Relaxed structures from a DFT study of CH2C(C)C(C)CH2 adsorbed on Ru(0001)

They can include metastable forms and reference structures, such as a clean host or a free molecule. Learned potentials proposed many of the starting structures, and made any amorphous part.

A slab (C6H4Ru64), relaxed in rev-vdW-DF2 with the first 32 atoms held:
74
Lattice="10.8425 0 0 -5.4212 9.3898 0 0 0 22.5" pbc="T T F"
Ru 0 1.565 6
Ru 2.711 1.565 6
Ru 5.421 1.565 6
Ru 8.132 1.565 6
Ru -1.355 3.912 6
Ru 1.355 3.912 6
Ru 4.066 3.912 6
Ru 6.777 3.912 6
Ru -2.711 6.26 6
Ru 0 6.26 6
Ru 2.711 6.26 6
Ru 5.421 6.26 6
Ru -4.066 8.607 6
Ru -1.355 8.607 6
Ru 1.355 8.607 6
Ru 4.066 8.607 6
Ru 1.355 0.783 8.138
Ru 4.066 0.783 8.138
Ru 6.777 0.783 8.138
Ru 9.487 0.783 8.138
Ru 0 3.13 8.138
Ru 2.711 3.13 8.138
Ru 5.421 3.13 8.138
Ru 8.132 3.13 8.138
Ru -1.355 5.477 8.138
Ru 1.355 5.477 8.138
Ru 4.066 5.477 8.138
Ru 6.777 5.477 8.138
Ru -2.711 7.825 8.138
Ru 0 7.825 8.138
Ru 2.711 7.825 8.138
Ru 5.421 7.825 8.138
Ru 2.714 1.549 10.237
Ru 5.434 1.552 10.24
Ru -1.354 8.575 10.23
Ru 0.027 1.56 10.278
Ru 8.122 1.565 10.278
Ru -1.351 3.916 10.269
Ru 1.363 3.911 10.278
Ru 4.072 3.906 10.3
Ru 6.777 3.912 10.279
Ru -2.71 6.247 10.274
Ru 0.013 6.246 10.274
Ru 2.718 6.259 10.273
Ru 5.426 6.262 10.272
Ru -4.065 8.619 10.269
Ru 1.36 8.616 10.271
Ru 4.072 8.614 10.267
Ru 9.493 0.792 12.334
Ru -0.041 3.146 12.324
Ru 8.177 3.152 12.323
Ru -1.35 5.482 12.325
Ru 1.343 5.505 12.328
Ru 6.797 5.504 12.326
Ru 4.072 5.56 12.328
Ru -2.705 7.793 12.318
Ru -0.008 7.791 12.319
Ru 2.705 7.857 12.33
Ru 5.428 7.86 12.334
Ru 4.067 0.691 12.356
Ru 1.315 0.771 12.442
Ru 6.822 0.775 12.434
Ru 2.697 3.248 12.473
Ru 5.441 3.248 12.472
C 2.758 1.468 13.638
C 5.382 1.471 13.634
C 3.321 2.531 14.449
C 4.816 2.533 14.448
C 2.507 3.667 14.705
C 5.627 3.67 14.706
H 1.459 3.51 14.966
H 6.676 3.516 14.964
H 2.955 4.579 15.108
H 5.177 4.58 15.11

A slab (C6H4Ru64), relaxed in rev-vdW-DF2 with the first 32 atoms held:
74
Lattice="10.8425 0 0 -5.4212 9.3898 0 0 0 22.5" pbc="T T F"
Ru 0 1.565 6
Ru 2.711 1.565 6
Ru 5.421 1.565 6
Ru 8.132 1.565 6
Ru -1.355 3.912 6
Ru 1.355 3.912 6
Ru 4.066 3.912 6
Ru 6.777 3.912 6
Ru -2.711 6.26 6
Ru 0 6.26 6
Ru 2.711 6.26 6
Ru 5.421 6.26 6
Ru -4.066 8.607 6
Ru -1.355 8.607 6
Ru 1.355 8.607 6
Ru 4.066 8.607 6
Ru 1.355 0.783 8.138
Ru 4.066 0.783 8.138
Ru 6.777 0.783 8.138
Ru 9.487 0.783 8.138
Ru 0 3.13 8.138
Ru 2.711 3.13 8.138
Ru 5.421 3.13 8.138
Ru 8.132 3.13 8.138
Ru -1.355 5.477 8.138
Ru 1.355 5.477 8.138
Ru 4.066 5.477 8.138
Ru 6.777 5.477 8.138
Ru -2.711 7.825 8.138
Ru 0 7.825 8.138
Ru 2.711 7.825 8.138
Ru 5.421 7.825 8.138
Ru 5.425 1.577 10.245
Ru -1.339 3.907 10.24
Ru 1.352 3.905 10.24
Ru 4.048 3.915 10.234
Ru 6.807 3.916 10.235
Ru 0.006 1.569 10.285
Ru 2.734 1.572 10.293
Ru 8.12 1.573 10.291
Ru -2.705 6.261 10.271
Ru 0.005 6.251 10.272
Ru 2.713 6.261 10.272
Ru 5.427 6.255 10.264
Ru -4.053 8.603 10.26
Ru -1.345 8.606 10.261
Ru 1.354 8.603 10.261
Ru 4.067 8.6 10.262
Ru 1.311 0.765 12.329
Ru 9.537 0.772 12.328
Ru -0.004 3.115 12.323
Ru -1.368 5.454 12.32
Ru 1.371 5.457 12.32
Ru 4.074 5.512 12.327
Ru 6.773 5.512 12.327
Ru -2.711 7.8 12.324
Ru -0.001 7.753 12.313
Ru 2.709 7.797 12.323
Ru 5.425 7.826 12.317
Ru 2.73 3.121 12.429
Ru 8.122 3.117 12.435
Ru 5.424 3.295 12.441
Ru 4.019 0.678 12.499
Ru 6.824 0.68 12.492
C 4.124 2.444 13.702
C 6.726 2.445 13.702
C 4.677 1.347 14.465
C 6.174 1.345 14.462
C 3.847 0.219 14.716
C 7.002 0.213 14.705
H 2.808 0.39 15.002
H 8.042 0.379 14.993
H -1.133 8.686 15.1
H 1.135 8.681 15.088
